Relaxed surfaces of Na7Bi2Nb5O21 (R3)

Miller indices refer to the conventional cell with roughly a = 14.4 Å, c = 15.6 Å. A slab's termination, or an adsorbate's site, needn't be the most stable one. Unless it was free, the lattice is the bulk crystal's, which may come from another functional.

A (0001) slab (8 Bi, 28 Na, 20 Nb and 84 O atoms), relaxed in r2SCAN with the first 56 atoms held:
140
Lattice="14.3631 0 0 7.1816 12.4388 0 0 0 24.4634" pbc="T T F"
O 12.361 0.644 10.744
O 1.559 1.412 10.744
O 4.477 1.463 10.74
O 10.857 3.145 10.74
O 14.888 6.686 10.737
O 6.21 7.83 10.74
O 12.709 8.642 10.737
O 15.492 9.55 10.737
O 7.625 10.383 10.744
O 7.206 2.441 10.779
O 13.816 3.205 10.772
O 16.404 4.156 10.762
O 5.693 4.977 10.779
O 8.646 5.02 10.779
O 11.316 6.044 10.773
O 17.833 6.778 10.773
O 9.76 8.593 10.762
O 19.042 10.362 10.772
O 10.231 11.31 10.772
O 13.94 12.055 10.773
O 16.925 12.129 10.762
Na 9.258 1.778 11.821
Na 4.092 3.532 11.821
Na 13.31 5.301 11.824
Na 8.194 7.129 11.821
Na 17.48 8.876 11.824
Na 12.299 10.7 11.824
Na 0 0 11.854
Na 6.188 1.194 12.645
Na 15.38 2.978 12.625
Na 10.235 4.762 12.645
Na 5.122 6.482 12.645
Na 14.363 8.293 12.609
Na 9.253 10.069 12.625
Na 18.457 11.83 12.625
O 8.203 0.489 13.707
O 10.732 1.384 13.69
O 13.917 1.495 13.685
O 3.014 2.453 13.69
O 5.581 3.214 13.666
O 8.789 3.226 13.666
O 12.247 4.244 13.676
O 3.503 5.091 13.707
O 14.937 5.089 13.694
O 7.175 5.998 13.666
O 9.839 6.86 13.707
O 12.792 6.876 13.712
O 16.375 7.64 13.712
O 18.927 8.484 13.676
O 7.798 8.602 13.69
O 11.302 9.397 13.694
O 13.922 10.361 13.712
O 16.851 10.391 13.694
O 20.473 11.305 13.685
O 8.699 12.078 13.685
O 11.915 12.149 13.676
Na 0 0 7.727
Na 9.292 1.783 7.714
Na 4.079 3.5 7.714
Na 13.385 5.365 7.721
Na 8.173 7.156 7.714
Na 17.387 8.909 7.721
Na 12.317 10.603 7.721
O 4.588 0.197 8.482
O 7.791 0.322 8.495
O 11.292 1.095 8.511
O 2.484 2.112 8.511
O 13.936 2.06 8.526
O 6.115 2.982 8.479
O 8.723 3.805 8.479
O 11.898 3.874 8.482
O 15.364 4.619 8.518
O 3.564 5.53 8.495
O 6.707 5.652 8.479
O 10.189 6.587 8.495
O 12.778 7.393 8.457
O 15.934 7.37 8.457
O 5.059 8.367 8.482
O 7.769 9.232 8.511
O 10.681 9.262 8.518
O 14.377 10.115 8.457
O 17.044 10.996 8.518
O 19.975 11.039 8.526
O 9.179 11.779 8.526
Bi 6.141 1.153 9.417
Nb 15.404 2.93 9.393
Bi 10.294 4.742 9.417
Bi 5.11 6.544 9.417
Bi 14.363 8.293 9.389
Nb 9.199 10.072 9.393
Nb 18.486 11.875 9.393
Nb 7.182 4.146 9.833
Nb 16.394 5.84 9.836
Nb 11.223 7.76 9.836
Nb 15.472 11.278 9.836
Nb 3.012 0.54 9.861
Nb 12.39 2.338 9.861
Nb 6.143 9.561 9.861
Bi 3.113 0.588 14.616
Bi 12.297 2.401 14.616
Bi 7.182 4.146 14.577
Nb 16.381 5.918 14.585
Nb 11.298 7.733 14.585
Bi 6.135 9.449 14.616
Nb 15.411 11.227 14.585
Nb 0 0 15.063
Nb 9.209 1.695 15.057
Nb 4.045 3.617 15.057
Nb 13.327 5.426 15.065
Nb 8.291 7.128 15.057
Nb 17.363 8.828 15.065
Nb 12.399 10.623 15.065
O 7.697 2.507 15.912
O 13.412 3.701 15.928
O 5.504 4.519 15.912
O 8.343 5.412 15.912
O 14.791 6.255 15.931
O 12.385 8.941 15.931
O 15.914 9.682 15.931
O 18.815 9.765 15.928
O 10.862 11.412 15.928
O 9.233 0.012 15.95
O 12.881 0.817 15.972
O 1.448 0.875 15.972
O 4.149 1.915 15.965
O 10.63 2.636 15.965
O 2.575 4.436 15.95
O 11.869 6.209 15.962
O 17.415 7.174 15.962
O 6.765 7.888 15.965
O 9.736 7.99 15.95
O 7.215 10.747 15.972
O 13.806 11.495 15.962
Na 6.119 1.125 16.675
Na 15.394 2.971 16.669
Na 10.329 4.737 16.675
Na 5.096 6.577 16.675
Na 9.239 10.061 16.669
Na 18.457 11.846 16.669
Na 14.363 8.293 16.763
